Relaxed structures: amorphous Si73Al22Mg5 oxide

A learned potential made each cell by melting and quenching, and DFT then relaxed it at 0 K.

A cell of the glass, with its volume free (Al8Mg2O66Si26), relaxed in r2SCAN+rVV10:
102
Lattice="11.1118 0 0 0 11.1118 0 0 0 11.1118" pbc="T T T"
O 3.659 4.13 0.073
O 2.053 10.115 0.065
Mg 4.19 10.019 0.178
O 5.52 2.161 0.268
Si 9.521 1.08 0.432
Al 7.032 8.254 0.558
O 9.89 2.734 0.79
Si 4.918 3.525 0.899
Si 1.267 9.051 1.035
O 6.02 4.704 1.088
O 5.72 7.37 1.318
O 8.135 9.132 1.536
O 10.843 9.213 1.486
O 9.555 0.24 1.786
O 4.594 10.688 1.882
O 0.161 4.562 2.096
Si 5.956 6.001 2.115
Si 9.443 9.74 2.144
Si 10.157 3.43 2.328
O 4.347 3.117 2.358
O 2.165 8.866 2.366
O 8.829 4.107 2.842
O 7.36 6.194 2.914
O 0.776 6.875 3.133
O 10.681 2.24 3.247
O 2.424 4.719 3.247
O 4.807 5.572 3.212
Si 0.946 5.28 3.349
Si 4.872 10.749 3.417
Si 3.925 4.231 3.454
Si 1.613 8.133 3.709
O 9.449 9.47 3.76
O 6.391 0.05 3.85
Si 8.068 5.113 3.888
O 4.718 9.305 4.163
O 3.963 0.728 4.292
O 8.339 1.592 4.272
Si 9.935 1.705 4.597
O 6.951 4.236 4.597
O 2.824 7.583 4.596
O 0.799 9.193 4.611
O 0.337 4.935 4.784
O 4.037 3.419 4.869
O 10.623 0.3 4.981
Si 7.137 0.829 5.02
O 9.052 5.833 4.951
Si 10.473 9.815 4.965
Si 4.133 8.286 5.213
Si 4.233 1.883 5.366
O 5.928 1.917 5.674
O 5.16 7.089 5.66
O 10.092 2.713 5.765
Si 10.446 5.726 5.819
Al 6.582 3.633 6.129
O 11.021 7.171 6.211
O 7.716 0.036 6.268
O 10.001 9.462 6.539
O 3.109 5.559 6.604
O 3.707 9.025 6.625
O 3.398 1.623 6.724
Si 4.667 5.976 6.736
O 5.63 4.768 7.025
O 7.886 3.233 7.173
O 10.351 4.919 7.2
Al 10.564 3.191 7.313
Al 8.946 10.713 7.383
O 1.143 2.96 7.463
Al 10.912 8.195 7.638
O 10.183 0.762 7.888
Si 2.351 2.051 7.908
Al 2.545 6.33 8.026
O 4.34 7.006 8.146
Si 4.392 8.698 8.058
O 5.865 9.313 8.078
O 1.479 7.671 8.366
Si 8.139 3.787 8.633
O 1.67 0.766 8.687
O 8.086 5.379 8.84
O 8.219 10.088 8.84
O 10.026 7.328 8.923
O 0.328 9.735 8.872
Si 0.143 0.261 8.982
O 3.224 2.888 9.001
O 9.68 3.205 9.022
Si 6.673 10.12 9.25
O 3.551 9.227 9.336
O 6.113 0.565 9.354
O 2.141 5.372 9.412
O 7.08 3.119 9.64
Si 8.961 6.402 9.745
Al 1.809 9.027 9.66
Mg 0.535 6.489 9.955
Si 2.532 3.905 10.062
Si 6.669 1.735 10.337
O 10.656 0.689 10.46
Al 10.543 3.728 10.491
O 1.099 3.394 10.579
O 10.092 5.424 10.558
O 8.001 7.217 10.68
O 6.165 9.456 10.655
O 8.017 1.128 11.009
O 1.312 7.855 11.013

A cell of the glass, with its volume free (Al8Mg2O66Si26), relaxed in r2SCAN+rVV10:
102
Lattice="11.4142 0 0 0 11.4142 0 0 0 11.4142" pbc="T T T"
O 1.069 8.876 0.133
O 1.436 4.472 0.159
O 2.828 6.771 0.34
O 2.853 1.997 0.618
O 6.299 2.766 0.606
Si 5.412 4.147 0.552
O 11.341 2.11 0.842
Al 2.617 8.385 0.938
Al 1.553 3.008 1.007
O 10.36 6.288 1.029
O 3.896 9.514 1.043
O 5.584 0.228 1.081
O 11.008 10.892 1.262
Si 7.73 9.82 1.525
O 9.06 8.747 1.623
Mg 11.266 8.974 1.886
Si 4.994 10.348 1.851
O 4.847 4.548 1.988
O 8.244 11.217 2.143
O 10.022 3.998 2.199
O 6.304 9.409 2.18
Si 10.923 2.707 2.342
Si 9.823 5.616 2.371
Al 9.9 11.262 2.527
O 1.799 8.363 2.558
O 8.259 5.772 2.737
O 1.054 3.082 2.757
O 10.148 1.519 3.22
O 3.63 6.553 3.228
O 4.414 10.887 3.288
Si 4.515 5.185 3.457
O 10.745 6.326 3.514
O 10.445 10.045 3.678
Si 2.66 7.7 3.807
O 5.958 5.686 4.073
Si 7.49 6.203 4.122
O 3.67 4.123 4.29
O 7.751 7.769 4.339
Mg 2.253 2.899 4.354
O 3.592 8.785 4.578
Si 4.559 10.117 4.706
Al 9.401 1.971 4.82
O 1.52 7.039 4.768
O 9.887 3.569 4.869
Si 11.366 6.757 4.947
O 6.079 9.835 5.092
O 1.207 1.565 5.223
Si 10.463 9.675 5.24
O 7.979 1.125 5.4
O 8.241 5.492 5.387
O 10.654 8.121 5.486
Al 7.322 8.816 5.608
Si 9.554 4.743 5.919
O 8.935 10.079 5.948
O 10.913 5.644 6.019
O 0.208 10.509 5.975
O 4.042 11.029 5.976
O 10.205 1.07 6.226
Si 0.461 0.686 6.285
Si 8.721 0.259 6.537
O 2.404 9.47 7.014
O 6.962 7.997 7.081
O 9.253 4.097 7.344
O 1.883 6.864 7.389
Si 3.742 10.33 7.408
O 4.585 6.702 7.666
O 0.912 0.901 7.799
Si 5.685 7.901 8.036
Si 1.804 8.39 7.989
O 4.926 9.356 7.957
O 8.343 0.268 8.078
Si 3.162 6.569 8.412
O 3.249 11.346 8.547
O 0.479 8.865 8.769
Si 8.791 4.141 8.882
Si 1.962 0.804 9.03
O 7.425 5.039 9.02
O 2.872 8.023 9.216
O 8.486 2.618 9.255
O 2.547 2.291 9.394
O 2.808 5.399 9.437
O 6.165 7.394 9.52
Si 8.538 1.042 9.558
O 9.945 4.766 9.796
Si 6.954 6.117 10.133
O 9.894 0.566 10.222
O 1.223 0.228 10.322
O 4.821 1.406 10.319
O 0.606 6.576 10.297
Si 0.373 8.239 10.261
O 7.301 0.755 10.532
O 10.193 8.124 10.46
Si 3.588 2.389 10.637
Al 10.156 6.17 10.731
Si 2.022 5.751 10.842
O 8.319 6.709 10.81
O 4.212 3.864 10.904
Al 11.24 0.516 11.287
Al 8.7 8.346 11.324
O 7.566 9.624 11.317
Si 6.044 1.273 11.371
O 6.195 5.412 11.35

A cell of the glass, with its volume free (Al8MgO65Si26), relaxed in r2SCAN+rVV10:
100
Lattice="11.2471 0 0 0 11.2471 0 0 0 11.2471" pbc="T T T"
O 9.44 10.945 0.057
Si 10.544 9.754 0.157
O 2.989 7.616 0.331
O 2.776 2.219 0.408
O 11.222 6.269 0.412
O 9.615 4.179 0.537
Si 7.906 11.049 0.594
Al 3.129 3.835 0.668
Al 1.752 6.093 0.773
O 3.001 10.938 0.9
O 0.596 10.163 0.997
O 4.764 4.118 1.078
O 9.917 8.563 1.176
O 7.758 9.69 1.512
O 7.623 1.029 1.624
Si 3.66 8.093 1.827
O 5.123 8.657 1.78
O 7.29 4.205 1.857
O 2.018 4.571 1.913
Si 1.895 10.413 1.931
Si 8.884 4.294 1.971
Al 10.652 7.043 1.998
Si 5.767 3.84 2.278
O 3.78 6.593 2.401
O 9.236 5.878 2.464
O 1.13 6.729 2.468
O 2.545 9.032 2.513
Si 9.098 9.19 2.645
Al 6.397 9.359 2.642
O 5.672 2.313 2.814
Si 6.696 1.082 3.03
O 9.491 3.226 3.007
O 1.578 0.145 3.148
O 9.6 10.594 3.117
O 5.977 10.911 3.217
Si 1.576 5.336 3.312
O 10.058 7.986 3.444
O 7.698 8.352 3.386
O 5.386 4.821 3.536
Mg 9.583 1.079 3.844
Si 4.254 5.911 3.804
Al 8.681 6.945 3.865
O 0.281 4.893 4.08
O 7.662 1.402 4.303
O 0.143 2.015 4.259
O 2.829 5.336 4.336
Al 10.538 3.552 4.409
Si 1.338 0.939 4.533
O 4.775 7.111 4.727
O 2.712 1.659 5.005
O 8.414 6.186 5.301
O 0.724 11.163 5.643
O 9.453 3.758 5.717
O 4.802 0.28 5.936
O 9.566 0.896 5.998
Al 7.805 1.026 6.077
Si 3.771 1.48 6.244
O 6.857 4.383 6.175
Si 8.414 4.868 6.216
Si 4.393 7.605 6.226
O 7.234 10.65 6.263
O 2.79 7.773 6.423
O 5.186 8.968 6.401
O 4.595 2.865 6.493
Si 5.732 10.446 6.73
Si 10.834 0.265 6.776
Si 6.032 3.349 7.125
O 6.997 2.062 7.24
O 4.866 6.451 7.237
O 2.909 0.971 7.505
O 10.347 10.205 7.582
O 8.861 5.333 7.711
O 0.491 8.009 7.724
O 0.28 1.28 7.834
Si 1.971 7.38 7.78
O 1.948 5.82 8.053
O 9.175 7.966 8.277
O 5.614 10.632 8.328
Si 10.532 8.835 8.383
Si 1.747 1.5 8.504
O 5.691 4.288 8.467
Si 5.546 5.911 8.592
Si 8.527 6.55 8.707
O 2.062 3.023 8.793
O 6.933 6.708 8.79
O 2.734 8.154 9.018
Al 1.584 4.598 9.204
O 11.151 4.591 9.627
O 1.867 0.569 9.848
O 4.647 6.478 9.842
Si 5.426 10.618 9.9
O 10.861 9.13 9.966
Si 3.854 7.86 10.116
O 9.069 6.184 10.191
O 4.482 0.608 10.317
O 4.791 9.157 10.317
Si 10.254 5.238 10.732
O 6.848 10.874 10.651
O 2.401 5.017 10.769
Si 3.019 0.813 10.978

A cell of the glass, with its volume free (Al8Mg2O66Si26), relaxed in r2SCAN+rVV10:
102
Lattice="11.2535 0 0 0 11.2535 0 0 0 11.2535" pbc="T T T"
O 0.94 0.8 0.017
O 9.84 2.387 0.005
O 6.392 5.081 0.053
Al 9.554 4.102 0.43
O 2.551 8.271 0.615
O 6.316 7.704 0.685
Al 8.447 1.716 0.84
O 7.99 3.474 1.145
Al 1.556 3.763 1.066
O 11.051 4.734 1.21
O 8.724 8.646 1.228
O 2.911 2.3 1.261
O 10.714 10.231 1.287
Si 6.543 4.224 1.389
Al 3.065 9.674 1.439
Si 0.583 0.123 1.496
O 5.373 3.152 1.514
O 11.019 7.53 1.618
O 2.456 5.097 1.776
Si 7.212 8.507 1.761
Si 10.145 8.873 1.937
O 6.683 10.006 1.987
O 1.913 10.746 2.08
O 4.89 0.743 2.208
Si 4.267 2.225 2.239
Si 10.778 6.044 2.211
O 8.416 1.098 2.411
O 9.184 5.862 2.485
O 0.087 1.199 2.596
O 4.275 9.481 2.625
O 6.634 5.19 2.655
Si 5.416 10.573 2.827
O 1.189 3.434 2.991
O 7.306 7.644 3.148
Si 1.874 4.979 3.276
Si 7.783 6.1 3.33
O 0.532 5.886 3.488
O 9.861 3.012 3.598
O 10.033 9.004 3.577
Si 8.589 1.981 3.724
Si 0.115 2.383 3.703
O 3.889 2.684 3.717
O 7.249 2.826 4.059
O 5.902 10.799 4.334
O 2.915 4.973 4.483
O 8.01 5.667 4.834
O 8.95 0.956 4.911
Si 3.781 3.677 5.028
Si 10.433 8.793 5.125
O 0.506 2.127 5.211
O 0.753 8.519 5.305
O 5.307 4.1 5.402
Si 6.552 3.064 5.523
Si 5.989 0.024 5.86
O 5.906 1.63 5.938
O 9.664 7.648 5.978
O 9.954 10.09 6.094
Si 8.925 0.099 6.25
O 3.001 2.987 6.219
Al 8.318 6.565 6.229
O 2.213 0.29 6.346
Al 1.666 1.914 6.497
O 7.417 10.781 6.485
O 7.683 3.441 6.597
O 2.906 8.985 6.701
O 4.793 10.687 6.725
Si 1.473 8.244 6.775
O 1.779 6.644 7.025
O 7.026 7.458 6.959
Si 3.213 10.53 7.031
O 9.341 1.007 7.521
Al 8.416 2.489 7.825
Mg 9.963 8.867 7.849
O 0.548 8.781 7.948
O 8.691 5.992 7.997
O 1.164 2.313 8.234
Si 1.568 5.939 8.462
Si 7.55 7.375 8.47
O 9.636 3.466 8.628
O 2.505 4.601 8.594
O 11.249 5.537 8.61
O 7.045 1.821 8.741
O 3.106 10.796 8.655
Si 9.737 5.08 8.928
O 8.497 8.535 8.971
Si 2.185 3.16 9.231
O 6.436 6.827 9.458
O 5.605 10.853 9.552
Mg 11.023 2.122 9.742
O 1.99 6.903 9.687
Si 6.686 0.714 9.76
O 3.307 2.148 9.8
O 4.096 8.651 9.802
Si 4.093 10.242 9.773
O 9.297 5.272 10.453
O 1.225 3.42 10.592
Si 3.152 7.535 10.595
O 4.245 6.39 10.919
Si 5.847 6.541 10.919
O 7.422 0.721 11.125
Al 2.68 1.174 11.126
O 3.558 10.846 11.218

A cell of the glass, with its volume free (Al8Mg2O66Si26), relaxed in r2SCAN+rVV10:
102
Lattice="11.4162 0 0 0 11.4162 0 0 0 11.4162" pbc="T T T"
O 2.058 0.782 0.12
O 2.381 4.161 0.391
Si 7.122 1.139 0.518
O 11.026 0.608 0.558
O 5.999 2.276 0.833
O 1.133 9.573 0.792
O 8.606 1.725 0.944
O 6.441 4.869 1.184
Si 10.615 5.519 1.295
Si 7.55 6.031 1.262
Al 1.256 11.21 1.319
O 6.87 11.2 1.404
Si 9.862 0.958 1.626
O 9.041 5.515 1.585
Si 5.824 3.526 1.851
O 11.126 4.14 1.935
Si 2.658 3.958 1.998
O 0.059 6.712 1.973
O 4.245 3.74 2.173
O 9.348 10.994 2.271
O 7.109 7.068 2.399
O 1.732 2.741 2.596
Si 7.789 10.881 2.711
O 10.531 1.822 2.805
O 2.111 5.255 2.815
Si 0.17 3.007 2.999
O 1.196 11.271 3.009
O 6.753 3.217 3.145
Si 1.091 6.464 3.207
O 7.663 9.412 3.296
O 2.011 7.67 3.649
Si 7.667 7.86 3.691
O 7.456 0.65 3.753
O 9.11 7.206 4.103
Si 6.747 2.028 4.249
Al 1.865 10.732 4.435
O 5.174 1.769 4.5
O 0.082 6.213 4.49
O 0.037 3.394 4.563
O 6.705 7.698 4.934
O 3.185 0.148 5.023
O 4.811 5.541 5.081
O 3.902 8.484 5.078
Si 10.068 6.482 5.173
Al 5.085 7.283 5.16
Si 2.335 8.075 5.238
O 1.412 9.397 5.394
Si 4.49 0.802 5.608
O 7.537 2.451 5.565
O 9.722 5.008 5.807
O 5.66 11.074 5.9
Si 10.765 3.734 5.978
O 8.426 10.31 6.041
O 2.103 6.928 6.322
O 9.983 7.547 6.491
Si 4.995 5.279 6.642
O 10.058 2.418 6.715
Si 6.976 10.609 6.695
O 4.118 1.689 6.894
Al 9.766 9.613 6.883
Al 8.336 2.015 6.989
O 5.209 6.926 7.035
O 0.479 4.043 7.115
O 11.148 10.596 7.118
O 6.324 4.53 7.157
O 3.756 4.544 7.414
Mg 1.885 5.393 7.367
O 6.587 9.263 7.524
O 7.317 0.556 7.657
Al 3.971 2.872 8.094
Si 5.488 8.209 8.051
O 2.28 10.875 8.097
Si 9.699 7.377 8.176
O 4.079 8.933 8.171
Mg 11.247 2.644 8.375
O 8.148 3.051 8.39
O 9.408 8.914 8.439
Si 0.678 10.806 8.395
Si 6.766 3.819 8.556
O 8.451 6.471 8.653
O 11.073 6.729 8.731
O 5.614 2.656 8.845
Si 3.547 10.272 8.942
O 0.238 0.846 9.039
Al 6.136 0.901 9.036
O 4.746 11.321 9.058
O 2.836 2.936 9.374
O 6.07 7.508 9.378
O 1.578 5.22 9.493
O 0.491 9.719 9.589
O 6.681 4.929 9.712
Si 7.234 6.455 9.747
Si 0.497 6.342 10.061
O 0.448 3.017 10.309
Si 1.892 3.801 10.321
O 3.004 9.648 10.338
O 7.133 0.797 10.392
O 1.393 7.519 10.626
Al 0.66 1.291 10.712
Si 1.513 9.141 10.74
O 10.912 5.64 11.114
O 7.683 6.781 11.245

A cell of the glass, with its volume free (Al8Mg2O66Si26), relaxed in r2SCAN+rVV10:
102
Lattice="11.3022 0 0 0 11.3022 0 0 0 11.3022" pbc="T T T"
O 8.754 1.207 0.039
O 8.144 8.798 0.062
O 4.918 4.317 0.234
O 0.782 10.113 0.187
O 11.249 4.202 0.311
Al 4.349 0.507 1.13
O 2.333 4.587 1.086
O 5.743 6.666 1.133
O 9.189 5.338 1.244
O 6.861 2.917 1.378
Al 7.743 1.427 1.468
O 4.261 2.19 1.478
Si 5.348 3.354 1.55
O 10.241 8.885 1.534
Si 0.943 3.992 1.588
Si 8.668 8.755 1.59
Si 0.41 9.486 1.615
O 6.14 0.184 1.722
O 1.358 8.229 1.986
O 1.124 2.477 2.183
O 3.395 10.856 2.19
O 8.18 7.407 2.36
O 8.116 10.013 2.408
Si 5.301 7.387 2.476
Si 9.113 6.113 2.648
O 3.691 7.391 2.6
O 5.746 8.953 2.614
O 0.699 10.634 2.711
Si 6.58 10.312 2.809
O 8.605 1.365 2.924
O 0.433 4.789 2.906
O 5.231 4.142 2.983
Si 2.355 7.974 3.234
Si 2.244 10.771 3.283
O 10.392 6.819 3.372
Si 1.234 2.139 3.787
O 8.653 4.992 3.75
O 5.762 6.57 3.833
Si 0.333 5.978 3.977
O 2.154 0.834 4.142
O 2.518 9.36 4.088
O 1.675 6.838 4.175
Al 9.458 1.576 4.344
Si 5.45 5.059 4.277
O 11.096 2.045 4.445
O 6.627 10.79 4.372
O 2.101 3.349 4.498
Si 8.259 4.365 5.161
O 6.661 4.611 5.314
O 4.161 4.818 5.255
O 8.572 2.795 5.414
O 11.254 5.458 5.467
O 8.996 0.441 5.628
Si 3.158 3.622 5.639
Si 7.623 10.876 5.662
O 8.095 9.405 6.151
O 3.767 2.334 6.414
O 8.956 4.965 6.544
O 6.854 0.581 6.744
Si 10.443 5.638 6.848
O 7.132 6.942 6.84
Al 8.162 1.861 7.022
O 2.387 4.139 7.055
Mg 5.079 1.147 7.222
Si 7.374 8.424 7.211
O 10.167 7.08 7.429
O 5.961 9.23 7.409
Mg 7.028 5.231 7.521
O 6.948 3.165 7.562
O 0.071 4.839 7.974
Al 3.083 2.801 8.193
Si 1.643 5.011 8.243
O 2.198 6.508 8.319
O 4.27 10.977 8.354
O 9.01 1.719 8.553
O 8.217 8.52 8.741
Si 5.055 9.57 8.678
O 2.307 1.416 8.781
O 4.707 2.572 8.76
O 3.996 8.386 8.887
Si 6.154 3.228 9.013
Al 9.88 7.586 9.063
O 1.906 10.244 9.186
O 6.109 4.819 9.297
Si 2.98 0.122 9.42
O 2.385 4.111 9.442
Si 2.993 7.318 9.509
O 10.901 8.88 9.467
O 6.088 9.725 9.931
O 6.903 2.251 10.013
O 6.527 7.136 9.99
Si 8.561 2.157 10.061
Si 7.203 8.545 10.115
Si 0.972 9.313 10.11
O 9.884 6.212 10.162
O 9.047 3.717 10.332
O 3.836 6.203 10.353
O 1.878 7.975 10.437
O 3.734 0.189 10.822
Al 5.638 5.91 10.83
Al 3.244 4.627 10.985
Si 9.846 4.893 11.115
